Relaxed surfaces of ZrC (Fm-3m)

Miller indices refer to the conventional cell with roughly a = 4.7 Å. A slab's termination, or an adsorbate's site, needn't be the most stable one. Unless it was free, the lattice is the bulk crystal's, which may come from another functional.

A (100) slab (6 C and 6 Zr atoms), relaxed in r2SCAN:
12
Lattice="3.3315 0 0 0 3.3315 0 0 0 26.7787" pbc="T T F"
C 1.666 1.666 7.523
Zr 0 0 7.591
C 0 0 9.836
Zr 1.666 1.666 9.877
Zr 0 0 12.215
C 1.666 1.666 12.202
C 0 0 14.577
Zr 1.666 1.666 14.564
Zr 0 0 16.901
C 1.666 1.666 16.943
Zr 1.666 1.666 19.188
C 0 0 19.256

A (100) slab with Zr2 beyond the crystal's formula (12 C and 14 Zr atoms), relaxed in r2SCAN:
26
Lattice="3.3315 0 0 0 6.663 0 0 0 29.1344" pbc="T T F"
C 1.666 1.666 7.533
Zr 0 0.117 7.614
Zr 0 3.214 7.614
C 0 3.341 9.79
C 0 6.653 9.79
Zr 1.666 1.666 9.927
Zr 1.666 4.997 9.95
Zr 0 0.008 12.249
C 1.666 1.666 12.204
Zr 0 3.324 12.249
C 1.666 4.997 12.17
C 0 0 14.567
Zr 1.666 1.666 14.567
C 0 3.332 14.567
Zr 1.666 4.997 14.567
Zr 0 3.339 16.886
C 1.666 4.997 16.93
Zr 0 6.656 16.886
C 1.666 1.666 16.965
Zr 1.666 1.666 19.184
Zr 1.666 4.997 19.207
C 0 0.01 19.345
C 0 3.322 19.345
Zr 0 3.449 21.521
Zr 0 6.546 21.521
C 1.666 4.997 21.602
